Relaxed structures: Zr(0001) on Hf-ended SrHfO3(010) (orthorhombic perovskite structure)

The metal film is strained to fit the substrate, and the learned potential PET-MAD placed it. DFT then relaxed the substrate's upper half and the film's two nearest planes, with the rest of the film rigid.

The strained film alone (60 Zr atoms), relaxed in r2SCAN+rVV10:
60
Lattice="11.5074 0 0 0 11.5621 0 0 0 27.5876" pbc="T T F"
Zr 10.653 1.294 14.33
Zr 1.428 3.595 14.329
Zr 9.865 4.365 14.348
Zr 6.813 5.152 14.313
Zr 9.111 7.439 14.33
Zr 2.965 9.008 14.313
Zr 2.207 0.52 14.365
Zr 7.575 2.07 14.387
Zr 4.493 2.834 14.358
Zr 3.749 5.927 14.364
Zr 0.685 6.689 14.371
Zr 6.044 8.215 14.352
Zr 11.409 9.76 14.365
Zr 8.341 10.521 14.372
Zr 5.26 11.306 14.359
Zr 6.976 0.347 16.794
Zr 3.925 1.123 16.805
Zr 0.854 1.894 16.8
Zr 9.3 2.67 16.808
Zr 6.218 3.448 16.789
Zr 3.129 4.212 16.785
Zr 0.074 4.965 16.806
Zr 8.522 5.749 16.79
Zr 5.458 6.517 16.809
Zr 2.385 7.308 16.796
Zr 10.797 8.067 16.803
Zr 7.747 8.824 16.808
Zr 4.678 9.596 16.789
Zr 1.625 10.367 16.802
Zr 10.06 11.166 16.786
Zr 2.248 0.444 19.469
Zr 10.687 1.214 19.469
Zr 7.619 1.985 19.469
Zr 4.55 2.756 19.469
Zr 1.481 3.527 19.469
Zr 9.92 4.298 19.469
Zr 6.851 5.069 19.469
Zr 3.783 5.839 19.469
Zr 0.714 6.61 19.469
Zr 9.153 7.381 19.469
Zr 6.084 8.152 19.469
Zr 3.016 8.922 19.469
Zr 11.454 9.693 19.469
Zr 8.386 10.464 19.469
Zr 5.317 11.235 19.469
Zr 7.107 0.187 22.038
Zr 4.039 0.958 22.038
Zr 0.97 1.728 22.038
Zr 9.409 2.499 22.038
Zr 6.34 3.27 22.038
Zr 3.271 4.041 22.038
Zr 0.203 4.811 22.038
Zr 8.642 5.582 22.038
Zr 5.573 6.353 22.038
Zr 2.504 7.124 22.038
Zr 10.943 7.895 22.038
Zr 7.874 8.665 22.038
Zr 4.806 9.436 22.038
Zr 1.737 10.207 22.038
Zr 10.176 10.978 22.038

The substrate's slab alone (16 Hf, 48 O and 16 Sr atoms), relaxed in r2SCAN+rVV10:
80
Lattice="11.5074 0 0 0 11.5621 0 0 0 27.5876" pbc="T T F"
O 3.259 0.15 5.5
O 9.013 0.15 5.5
O 5.371 3.041 5.5
O 11.125 3.041 5.5
O 3.259 5.931 5.5
O 9.013 5.931 5.5
O 5.371 8.822 5.5
O 11.125 8.822 5.5
Sr 2.976 2.668 5.641
Sr 8.73 2.668 5.641
Sr 5.654 5.559 5.641
Sr 11.408 5.559 5.641
Sr 2.976 8.449 5.641
Sr 8.73 8.449 5.641
Sr 5.654 11.34 5.641
Sr 11.408 11.34 5.641
O 1.212 1.206 7.228
O 6.965 1.206 7.228
O 1.665 4.096 7.228
O 7.419 4.096 7.228
O 1.212 6.987 7.228
O 6.965 6.987 7.228
O 1.665 9.878 7.228
O 7.419 9.878 7.228
Hf 0.007 2.865 7.483
Hf 5.761 2.865 7.483
Hf 2.87 5.756 7.483
Hf 8.624 5.756 7.483
Hf 0.007 8.646 7.483
Hf 5.761 8.646 7.483
Hf 2.87 11.537 7.483
Hf 8.624 11.537 7.483
O 4.128 1.633 7.822
O 9.881 1.633 7.822
O 4.503 4.524 7.822
O 10.257 4.524 7.822
O 4.128 7.414 7.822
O 9.881 7.414 7.822
O 4.503 10.305 7.822
O 10.257 10.305 7.822
O 0.384 2.862 9.561
O 6.138 2.862 9.561
O 2.49 5.752 9.561
O 8.244 5.752 9.561
O 0.384 8.643 9.561
O 6.138 8.643 9.561
O 2.49 11.533 9.561
O 8.244 11.533 9.561
Sr 5.694 0.102 9.686
Sr 11.448 0.102 9.686
Sr 2.933 2.993 9.686
Sr 8.687 2.993 9.686
Sr 5.694 5.883 9.686
Sr 11.448 5.883 9.686
Sr 2.933 8.774 9.686
Sr 8.687 8.774 9.686
O 4.266 1.512 11.302
O 10.02 1.511 11.302
O 4.357 4.402 11.305
O 10.111 4.402 11.305
O 4.266 7.293 11.302
O 10.02 7.293 11.302
O 4.357 10.183 11.305
O 10.111 10.183 11.305
Hf 2.814 0.033 11.493
Hf 8.568 0.033 11.493
Hf 0.057 2.924 11.493
Hf 5.811 2.924 11.493
Hf 2.814 5.814 11.493
Hf 8.568 5.814 11.493
Hf 0.057 8.705 11.493
Hf 5.811 8.705 11.493
O 1.364 1.398 11.788
O 7.117 1.398 11.788
O 1.505 4.29 11.787
O 7.259 4.29 11.787
O 1.364 7.179 11.788
O 7.117 7.179 11.788
O 1.505 10.071 11.787
O 7.259 10.071 11.787

The strained film alone (60 Zr atoms), relaxed in r2SCAN+rVV10:
60
Lattice="11.5074 0 0 0 11.5621 0 0 0 27.5876" pbc="T T F"
Zr 5.633 0.349 14.083
Zr 2.564 1.12 14.083
Zr 11.003 1.891 14.083
Zr 7.934 2.662 14.083
Zr 4.865 3.432 14.083
Zr 1.797 4.203 14.083
Zr 10.236 4.974 14.083
Zr 7.167 5.745 14.083
Zr 4.098 6.516 14.083
Zr 1.03 7.287 14.083
Zr 9.469 8.057 14.083
Zr 6.4 8.828 14.083
Zr 3.331 9.599 14.083
Zr 0.263 10.37 14.083
Zr 8.701 11.14 14.083
Zr 10.437 0.152 16.526
Zr 7.369 0.923 16.526
Zr 4.3 1.694 16.526
Zr 1.231 2.465 16.526
Zr 9.67 3.236 16.526
Zr 6.602 4.006 16.526
Zr 3.533 4.777 16.526
Zr 0.464 5.548 16.526
Zr 8.903 6.319 16.526
Zr 5.834 7.09 16.526
Zr 2.766 7.86 16.526
Zr 11.205 8.631 16.526
Zr 8.136 9.402 16.526
Zr 5.067 10.173 16.526
Zr 1.999 10.944 16.526
Zr 5.671 0.289 19.201
Zr 2.603 1.06 19.201
Zr 11.041 1.83 19.201
Zr 7.973 2.601 19.201
Zr 4.904 3.372 19.201
Zr 1.836 4.143 19.201
Zr 10.274 4.914 19.201
Zr 7.206 5.684 19.201
Zr 4.137 6.455 19.201
Zr 1.068 7.226 19.201
Zr 9.507 7.997 19.201
Zr 6.438 8.768 19.201
Zr 3.37 9.538 19.201
Zr 0.301 10.309 19.201
Zr 8.74 11.08 19.201
Zr 10.53 0.032 21.77
Zr 7.461 0.803 21.77
Zr 4.393 1.573 21.77
Zr 1.324 2.344 21.77
Zr 9.763 3.115 21.77
Zr 6.694 3.886 21.77
Zr 3.626 4.656 21.77
Zr 0.557 5.427 21.77
Zr 8.996 6.198 21.77
Zr 5.927 6.969 21.77
Zr 2.858 7.74 21.77
Zr 11.297 8.511 21.77
Zr 8.229 9.281 21.77
Zr 5.16 10.052 21.77
Zr 2.091 10.823 21.77
